Relaxed structures: I4/mmm ZrAl3(001) on Fd-3m ZnGa2O4(100)

2 cells of ZrAl3(001) on 1 of ZnGa2O4(100), with [110] along [011]; the film is strained by +4.2% and +4.2% in the plane and −2.4% along its normal. The learned potential PET-MAD placed the film on the substrate, for up to three pairs of terminations. DFT then relaxed up to 6 Å on each side of the interface, with the rest of the substrate held and the rest of the film rigid, and the same atoms of each slab alone.

The interface (24 Al, 18 Ga, 36 O, 9 Zn and 8 Zr atoms), relaxed in r2SCAN+rVV10:
95
Lattice="5.8848 0 0 0 5.8848 0 0 0 48" pbc="T T F"
O 1.332 3.342 6.554
O 4.409 5.254 6.942
Ga 5.814 4.226 7.025
Zn 2.412 2.984 8.021
Ga 4.343 5.882 8.743
O 5.83 1.241 8.871
O 2.846 1.336 8.96
O 0.041 4.487 8.958
O 2.821 4.586 9.097
Ga 1.335 0.024 9.187
Zn 5.871 2.815 10.024
O 4.246 0.009 10.903
O 1.597 0.03 11.065
Ga 2.969 1.47 11.055
O 1.618 2.926 11.139
O 4.271 2.94 11.139
Ga 2.954 4.426 11.055
Zn 5.804 0 12.1
O 2.942 1.605 13.034
O 2.942 4.279 13.034
Ga 1.471 2.942 13.129
Ga 4.414 2.942 13.129
O 0 1.605 13.224
O 0 4.279 13.224
Zn 2.942 0 14.169
O 1.337 2.942 15.115
O 4.548 2.942 15.115
Ga 0 1.471 15.21
Ga 0 4.414 15.21
O 1.337 0 15.305
O 4.548 0 15.305
Zn 2.942 2.942 16.25
O 0 1.337 17.195
O 0 4.548 17.195
Ga 1.471 0 17.29
Ga 4.414 0 17.29
O 2.942 1.337 17.385
O 2.942 4.548 17.385
Zn 0 2.942 18.331
O 1.605 0 19.276
O 4.279 0 19.276
Ga 2.942 1.471 19.371
Ga 2.942 4.414 19.371
O 1.605 2.942 19.466
O 4.279 2.942 19.466
Zn 0 0.028 20.44
O 2.942 1.645 21.336
O 2.943 4.232 21.342
Ga 1.427 2.922 21.462
Ga 4.458 2.921 21.462
O 0 1.608 21.588
O 0 4.303 21.587
Zn 2.943 0.007 22.237
O 1.327 2.961 23.455
O 4.559 2.961 23.455
O 1.415 0.005 23.63
O 4.472 0.005 23.63
Ga 0.001 4.472 23.595
Ga 0.001 1.516 23.924
Zn 2.943 3.069 24.498
Ga 2.943 5.56 24.822
O 2.943 1.401 25.611
O 0 4.322 25.555
Al 1.397 1.511 26.727
Al 4.485 1.512 26.731
Al 1.362 4.367 26.774
Al 4.524 4.367 26.775
Al 2.943 0.027 28.733
Zr 0.001 0.032 28.835
Zr 2.943 2.958 28.816
Al 0.001 2.982 28.866
Al 1.482 1.514 30.84
Al 4.405 1.514 30.84
Al 1.479 4.457 30.834
Al 4.408 4.457 30.834
Zr 0.001 0.052 32.805
Zr 2.944 2.995 32.805
Al 2.944 0.054 32.947
Al 0.001 2.996 32.947
Al 1.477 1.527 35.021
Al 4.416 1.525 35.023
Al 1.473 4.467 35.023
Al 4.419 4.469 35.021
Al 0.004 0.054 37.041
Al 2.946 2.997 37.041
Zr 2.946 0.052 37.234
Zr 0.004 2.994 37.234
Al 1.474 1.53 39.211
Al 4.414 1.527 39.211
Al 1.472 4.469 39.211
Al 4.416 4.472 39.211
Zr 2.94 0.053 41.122
Zr 5.882 2.995 41.122
Al 5.881 0.057 41.306
Al 2.939 2.999 41.306

The strained slab of I4/mmm ZrAl3(001) alone (24 Al and 8 Zr atoms), relaxed in r2SCAN+rVV10:
32
Lattice="5.8848 0 0 0 5.8848 0 0 0 28" pbc="T T F"
Al 1.49 1.517 6.717
Al 4.435 1.517 6.716
Al 1.49 4.458 6.716
Al 4.434 4.458 6.717
Al 2.962 0.045 8.745
Al 0.02 2.988 8.745
Zr 0.02 0.046 8.794
Zr 2.962 2.988 8.794
Al 1.491 1.517 10.809
Al 4.434 1.517 10.809
Al 1.492 4.459 10.809
Al 4.434 4.459 10.81
Zr 0.021 0.045 12.782
Zr 2.963 2.987 12.782
Al 2.963 0.046 12.924
Al 0.021 2.989 12.924
Al 1.496 1.52 14.998
Al 4.435 1.518 14.999
Al 1.493 4.46 14.999
Al 4.439 4.462 14.998
Al 0.023 0.047 17.018
Al 2.965 2.989 17.018
Zr 2.965 0.044 17.21
Zr 0.023 2.987 17.21
Al 1.493 1.522 19.188
Al 4.433 1.519 19.188
Al 1.491 4.462 19.188
Al 4.436 4.465 19.188
Zr 2.959 0.046 21.099
Zr 0.017 2.988 21.099
Al 0.016 0.05 21.282
Al 2.958 2.992 21.282

The interface (24 Al, 18 Ga, 36 O, 9 Zn and 8 Zr atoms), relaxed in r2SCAN+rVV10:
95
Lattice="5.8848 0 0 0 5.8848 0 0 0 48" pbc="T T F"
O 1.332 3.342 6.545
O 4.409 5.254 6.933
Ga 5.814 4.226 7.017
Zn 2.412 2.984 8.013
Ga 4.343 5.882 8.734
O 5.83 1.241 8.863
O 0.041 4.487 8.949
O 2.846 1.336 8.951
O 2.821 4.586 9.088
Ga 1.335 0.024 9.179
Zn 5.871 2.815 10.015
O 4.246 0.009 10.894
Ga 2.969 1.47 11.046
Ga 2.954 4.426 11.047
O 1.597 0.03 11.057
O 1.618 2.926 11.131
O 4.271 2.94 11.13
Zn 5.804 0 12.091
O 2.942 1.605 13.026
O 2.942 4.279 13.026
Ga 1.471 2.942 13.121
Ga 4.414 2.942 13.121
O 0 1.605 13.216
O 0 4.279 13.216
Zn 2.942 0 14.161
O 1.337 2.942 15.106
O 4.548 2.942 15.106
Ga 0 1.471 15.201
Ga 0 4.414 15.201
O 1.337 0 15.296
O 4.548 0 15.296
Zn 2.942 2.942 16.242
O 0 1.337 17.187
O 0 4.548 17.187
Ga 1.471 0 17.282
Ga 4.414 0 17.282
O 2.942 1.337 17.377
O 2.942 4.548 17.377
Zn 0 2.942 18.322
O 1.605 0 19.267
O 4.279 0 19.267
Ga 2.942 1.471 19.363
Ga 2.942 4.414 19.363
O 1.605 2.942 19.457
O 4.279 2.942 19.457
Zn 0 5.836 20.401
O 2.944 1.635 21.334
O 2.943 4.26 21.338
O 0.008 1.575 21.515
Ga 1.45 2.958 21.452
Ga 4.439 2.957 21.453
O 0.003 4.27 21.578
Zn 2.946 0.011 22.327
Ga 0 1.369 23.445
O 1.316 2.882 23.438
O 4.575 2.874 23.442
O 4.534 5.856 23.607
Ga 0.001 4.356 23.741
O 1.375 5.833 23.672
Zn 2.937 3.124 24.566
Ga 2.954 5.598 24.996
O 2.654 1.502 25.618
O 0.046 4.155 25.677
Al 4.022 1.355 26.961
Zr 1.048 1.502 27.091
Zr 4.195 4.328 27.053
Al 1.172 4.433 27.066
Al 2.624 0.018 29.012
Al 2.598 2.869 29.007
Al 5.535 5.843 29.024
Al 5.524 2.889 29.067
Zr 1.124 1.421 31.001
Zr 4.04 4.37 30.978
Al 4.054 1.426 31.182
Al 1.106 4.365 31.166
Al 2.606 2.892 33.223
Al 5.545 2.89 33.224
Al 2.602 5.833 33.224
Al 5.548 5.835 33.223
Al 1.13 1.42 35.295
Al 4.072 4.363 35.295
Zr 4.071 1.419 35.441
Zr 1.129 4.361 35.441
Al 2.597 2.891 37.405
Al 5.54 2.892 37.405
Al 2.597 5.835 37.405
Al 5.54 5.833 37.405
Zr 4.068 1.419 39.394
Zr 1.126 4.362 39.394
Al 1.124 1.421 39.495
Al 4.067 4.363 39.495
Al 2.597 2.896 41.504
Al 5.541 2.89 41.502
Al 2.598 5.833 41.502
Al 5.54 5.839 41.504

The strained slab of I4/mmm ZrAl3(001) alone (24 Al and 8 Zr atoms), relaxed in r2SCAN+rVV10:
32
Lattice="5.8848 0 0 0 5.8848 0 0 0 28" pbc="T T F"
Al 4.063 1.432 6.704
Al 1.12 4.374 6.705
Zr 1.121 1.432 6.883
Zr 4.063 4.375 6.883
Al 2.592 2.903 8.788
Al 5.533 2.902 8.788
Al 2.591 5.845 8.788
Al 5.535 5.846 8.788
Zr 1.121 1.432 10.776
Zr 4.063 4.375 10.776
Al 4.063 1.432 10.943
Al 1.121 4.374 10.943
Al 2.596 2.904 13.001
Al 5.535 2.902 13.003
Al 2.592 5.845 13.003
Al 5.538 5.847 13.001
Al 1.12 1.432 15.074
Al 4.062 4.375 15.074
Zr 4.062 1.431 15.219
Zr 1.119 4.373 15.219
Al 2.588 2.902 17.184
Al 5.53 2.904 17.184
Al 2.587 5.846 17.184
Al 5.53 5.845 17.184
Zr 4.059 1.431 19.172
Zr 1.116 4.374 19.172
Al 1.115 1.433 19.273
Al 4.057 4.375 19.273
Al 2.587 2.908 21.282
Al 5.531 2.902 21.28
Al 2.589 5.845 21.28
Al 5.53 5.851 21.282

The interface (24 Al, 18 Ga, 36 O, 9 Zn and 8 Zr atoms), relaxed in r2SCAN+rVV10:
95
Lattice="5.8848 0 0 0 5.8848 0 0 0 50.4" pbc="T T F"
O 1.43 2.676 7.601
O 4.224 3.878 7.62
Ga 5.842 3.439 7.964
Zn 2.922 2.997 8.657
O 0.058 4.543 9.71
O 5.827 1.24 9.759
O 2.95 1.308 9.883
Ga 4.431 5.833 9.907
Ga 1.42 0.058 9.961
O 2.896 4.616 9.965
Zn 0.006 2.873 10.888
O 1.605 0.027 11.895
Ga 2.963 1.48 11.919
Ga 2.927 4.418 11.938
O 4.273 5.873 11.866
O 1.61 2.937 12.017
O 4.279 2.945 12.013
Zn 5.872 0.001 13.002
O 2.942 1.605 13.914
O 2.942 4.279 13.914
Ga 1.471 2.942 14.009
Ga 4.414 2.942 14.009
O 0 1.605 14.104
O 0 4.279 14.104
Zn 2.942 0 15.05
O 1.337 2.942 15.995
O 4.548 2.942 15.995
Ga 0 1.471 16.09
Ga 0 4.414 16.09
O 1.337 0 16.185
O 4.548 0 16.185
Zn 2.942 2.942 17.13
O 0 1.337 18.076
O 0 4.548 18.076
Ga 1.471 0 18.171
Ga 4.414 0 18.171
O 2.942 1.337 18.265
O 2.942 4.548 18.265
Zn 0 2.942 19.211
O 1.605 0 20.156
O 4.279 0 20.156
Ga 2.942 1.471 20.251
O 1.605 2.942 20.346
O 4.279 2.942 20.346
Ga 2.942 4.414 20.251
Zn 0.001 0 21.274
O 2.939 1.605 22.251
Ga 1.476 2.942 22.329
Ga 4.407 2.942 22.314
O 2.939 4.28 22.251
O 0.011 1.617 22.387
O 0.011 4.268 22.387
Zn 2.992 0 23.432
Ga 5.834 1.437 24.332
O 4.556 2.943 24.316
Ga 5.834 4.449 24.332
O 4.644 0 24.433
O 1.261 2.943 24.355
O 1.329 0 24.555
Zn 2.922 2.943 25.456
Ga 1.705 5.884 26.473
O 2.995 1.38 26.563
O 2.998 4.506 26.562
Al 0.339 1.554 28.244
Al 3.511 1.553 28.246
Al 0.34 4.337 28.244
Al 3.512 4.335 28.246
Al 1.89 0.002 30.112
Zr 4.828 0.003 30.325
Zr 1.91 2.944 30.312
Al 4.864 2.945 30.36
Al 0.433 1.47 32.327
Al 3.363 1.468 32.326
Al 0.433 4.419 32.327
Al 3.363 4.421 32.326
Zr 4.844 0.002 34.303
Zr 1.902 2.944 34.303
Al 1.902 0.003 34.445
Al 4.844 2.946 34.445
Al 0.435 1.477 36.519
Al 3.374 1.475 36.521
Al 0.431 4.417 36.521
Al 3.377 4.419 36.519
Al 4.846 0.004 38.539
Al 1.904 2.946 38.539
Zr 1.904 0.002 38.732
Zr 4.846 2.944 38.732
Al 0.432 1.48 40.709
Al 3.372 1.476 40.709
Al 0.43 4.419 40.709
Al 3.374 4.422 40.709
Zr 1.898 0.003 42.62
Zr 4.84 2.945 42.62
Al 4.84 0.007 42.804
Al 1.897 2.949 42.804
